Relaxed structures: Fm-3m Ir(111) on R-3c GaBO3(10-14)

10 cells of Ir(111) on 2 of GaBO3(10-14), with [1-21] along [1-210]; the film is strained by +4.5% and −2.6% in the plane and −0.4% along its normal. The learned potential PET-MAD placed the film on the substrate, for up to three pairs of terminations. DFT then relaxed up to 6 Å on each side of the interface, with the rest of the substrate held and the rest of the film rigid, and the same atoms of each slab alone.

The interface (B28Ga28Ir60O84), relaxed in r2SCAN+rVV10:
200
Lattice="4.5717 0 0 0 14.1554 0 0 0 44.8" pbc="T T F"
O 3.081 0.803 7.163
O 1.488 4.344 7.163
O 3.081 7.881 7.163
O 1.488 11.421 7.163
O 0.962 1.718 7.83
O 3.609 5.258 7.828
O 0.962 8.796 7.83
O 3.609 12.336 7.828
B 2.36 1.702 7.856
B 2.212 5.242 7.855
B 2.36 8.78 7.856
B 2.212 12.319 7.855
Ga 0.082 3.519 8.067
Ga 4.489 7.059 8.068
Ga 0.082 10.597 8.067
Ga 4.489 14.136 8.068
O 3.015 2.639 8.699
O 1.558 6.179 8.699
O 3.015 9.717 8.699
O 1.558 13.256 8.699
O 3.868 0.252 9.873
O 0.704 3.792 9.871
O 3.868 7.33 9.873
O 0.704 10.869 9.871
O 1.369 1.162 10.582
B 4.568 1.159 10.633
Ga 2.308 2.919 10.583
B 0.002 4.697 10.632
O 3.201 4.701 10.582
Ga 2.261 6.457 10.582
O 1.369 8.24 10.582
B 4.568 8.236 10.633
Ga 2.308 9.996 10.583
B 0.002 11.775 10.632
O 3.201 11.779 10.582
Ga 2.261 13.534 10.582
O 3.88 2.055 11.41
O 0.689 5.594 11.408
O 3.88 9.132 11.41
O 0.689 12.672 11.408
O 1.597 3.223 12.452
O 2.975 6.762 12.452
O 1.597 10.3 12.452
O 2.975 13.839 12.452
O 0.908 0.574 13.247
B 2.286 0.574 13.247
Ga 0 2.343 13.247
B 2.286 4.113 13.247
O 3.664 4.113 13.247
Ga 0 5.882 13.247
O 0.908 7.651 13.247
B 2.286 7.651 13.247
Ga 0 9.421 13.247
B 2.286 11.19 13.247
O 3.664 11.19 13.247
Ga 0 12.96 13.247
O 2.975 1.464 14.041
O 1.597 5.003 14.041
O 2.975 8.541 14.041
O 1.597 12.08 14.041
O 0.689 2.637 15.089
O 3.883 6.176 15.089
O 0.689 9.715 15.089
O 3.883 13.254 15.089
Ga 2.286 1.757 15.884
B 0 3.527 15.884
O 3.194 3.527 15.884
Ga 2.286 5.296 15.884
B 0 7.066 15.884
O 1.378 7.066 15.884
Ga 2.286 8.835 15.884
B 0 10.604 15.884
O 3.194 10.604 15.884
Ga 2.286 12.374 15.884
B 0 14.143 15.884
O 1.378 14.143 15.884
O 3.883 0.878 16.679
O 0.689 4.417 16.679
O 3.883 7.956 16.679
O 0.689 11.495 16.679
O 1.597 2.051 17.726
O 2.975 5.59 17.726
O 1.597 9.129 17.726
O 2.975 12.668 17.726
Ga 0 1.172 18.521
B 2.286 2.941 18.521
O 3.664 2.941 18.521
Ga 0 4.71 18.521
O 0.908 6.48 18.521
B 2.286 6.48 18.521
Ga 0 8.249 18.521
B 2.286 10.019 18.521
O 3.664 10.019 18.521
Ga 0 11.788 18.521
O 0.908 13.558 18.521
B 2.286 13.558 18.521
O 2.975 0.292 19.316
O 1.597 3.831 19.316
O 2.975 7.37 19.316
O 1.597 10.909 19.316
O 0.702 8.518 20.34
O 3.879 12.089 20.336
O 0.691 1.481 20.377
O 3.881 5.017 20.398
Ga 2.277 0.604 21.149
B 4.569 9.414 21.098
Ga 2.284 11.219 21.091
O 1.364 12.979 21.134
B 4.562 12.986 21.135
B 0.018 2.383 21.196
O 3.201 2.355 21.212
Ga 2.273 4.1 21.227
B 0.004 5.893 21.196
O 1.386 5.9 21.234
Ga 2.304 7.649 21.165
O 3.197 9.416 21.151
O 0.681 10.338 21.847
O 3.857 13.844 21.942
O 0.684 3.273 21.978
O 3.909 6.821 21.975
O 2.958 11.459 22.902
O 1.564 0.769 23.018
O 1.607 8.048 23.044
O 2.997 4.442 23.082
Ga 4.567 10.672 23.602
O 0.922 12.388 23.746
B 2.188 1.684 23.831
Ga 0.082 7.156 23.805
B 2.292 12.317 23.753
Ga 4.532 14.128 23.797
O 3.56 1.674 23.912
B 2.381 5.371 23.895
B 2.241 8.973 23.863
O 3.624 8.981 23.938
O 1.012 5.399 24.035
Ga 4.401 3.554 24.169
O 1.447 2.587 24.54
O 3.14 6.343 24.526
O 1.496 9.948 24.477
O 3.078 13.084 24.56
Ir 1.299 2.332 26.642
Ir 3.581 3.779 26.608
Ir 3.522 6.51 26.642
Ir 1.281 10.66 26.602
Ir 3.531 12.281 26.59
Ir 3.56 0.895 26.697
Ir 1.258 5.128 26.689
Ir 1.221 7.939 26.676
Ir 3.553 9.35 26.691
Ir 1.237 13.77 26.659
Ir 0.541 12.182 28.712
Ir 0.546 0.942 28.805
Ir 2.829 2.342 28.823
Ir 0.534 3.729 28.825
Ir 2.806 5.138 28.834
Ir 0.515 6.556 28.817
Ir 2.811 7.938 28.828
Ir 0.53 9.381 28.835
Ir 2.834 10.84 28.76
Ir 2.824 13.638 28.826
Ir 2.093 0.885 31.001
Ir 4.387 2.303 31.003
Ir 2.091 3.723 31.017
Ir 4.376 5.153 31.007
Ir 2.09 6.569 31.027
Ir 4.375 7.983 31.006
Ir 2.091 9.403 30.995
Ir 4.381 10.816 30.984
Ir 2.098 12.222 30.984
Ir 4.38 13.622 31.001
Ir 3.633 0.896 33.215
Ir 1.347 2.312 33.215
Ir 3.633 3.727 33.215
Ir 1.347 5.143 33.215
Ir 3.633 6.558 33.215
Ir 1.347 7.974 33.215
Ir 3.633 9.389 33.215
Ir 1.347 10.805 33.215
Ir 3.633 12.22 33.215
Ir 1.347 13.636 33.215
Ir 0.617 0.895 35.402
Ir 2.903 2.311 35.402
Ir 0.617 3.726 35.402
Ir 2.903 5.142 35.402
Ir 0.617 6.557 35.402
Ir 2.903 7.973 35.402
Ir 0.617 9.388 35.402
Ir 2.903 10.804 35.402
Ir 0.617 12.22 35.402
Ir 2.903 13.635 35.402
Ir 2.173 0.893 37.548
Ir 4.459 2.308 37.548
Ir 2.173 3.724 37.548
Ir 4.459 5.139 37.548
Ir 2.173 6.555 37.548
Ir 4.459 7.97 37.548
Ir 2.173 9.386 37.548
Ir 4.459 10.802 37.548
Ir 2.173 12.217 37.548
Ir 4.459 13.633 37.548

The strained slab of Fm-3m Ir(111) alone (Ir60), relaxed in r2SCAN+rVV10:
60
Lattice="4.5717 0 0 0 14.1554 0 0 0 24" pbc="T T F"
Ir 3.594 0.903 6.556
Ir 1.308 2.319 6.556
Ir 3.594 3.734 6.556
Ir 1.308 5.15 6.556
Ir 3.594 6.566 6.556
Ir 1.308 7.981 6.556
Ir 3.594 9.396 6.556
Ir 1.308 10.812 6.556
Ir 3.594 12.228 6.556
Ir 1.308 13.643 6.556
Ir 0.591 0.903 8.709
Ir 2.877 2.319 8.709
Ir 0.591 3.734 8.709
Ir 2.877 5.15 8.709
Ir 0.591 6.566 8.709
Ir 2.877 7.981 8.709
Ir 0.591 9.396 8.709
Ir 2.877 10.812 8.709
Ir 0.591 12.228 8.709
Ir 2.877 13.643 8.709
Ir 2.144 0.903 10.901
Ir 4.43 2.319 10.901
Ir 2.144 3.735 10.901
Ir 4.43 5.15 10.901
Ir 2.144 6.566 10.901
Ir 4.43 7.981 10.901
Ir 2.144 9.397 10.901
Ir 4.43 10.812 10.901
Ir 2.144 12.228 10.901
Ir 4.43 13.643 10.901
Ir 3.682 0.904 13.112
Ir 1.396 2.32 13.112
Ir 3.682 3.735 13.112
Ir 1.396 5.151 13.112
Ir 3.682 6.566 13.112
Ir 1.396 7.982 13.112
Ir 3.682 9.398 13.112
Ir 1.396 10.813 13.112
Ir 3.682 12.229 13.112
Ir 1.396 13.644 13.112
Ir 0.666 0.903 15.3
Ir 2.952 2.319 15.3
Ir 0.666 3.734 15.3
Ir 2.952 5.15 15.3
Ir 0.666 6.566 15.3
Ir 2.952 7.981 15.3
Ir 0.666 9.397 15.3
Ir 2.952 10.812 15.3
Ir 0.666 12.228 15.3
Ir 2.952 13.643 15.3
Ir 2.222 0.901 17.445
Ir 4.508 2.317 17.445
Ir 2.222 3.732 17.445
Ir 4.508 5.148 17.445
Ir 2.222 6.563 17.445
Ir 4.508 7.979 17.445
Ir 2.222 9.394 17.445
Ir 4.508 10.81 17.445
Ir 2.222 12.225 17.445
Ir 4.508 13.641 17.445
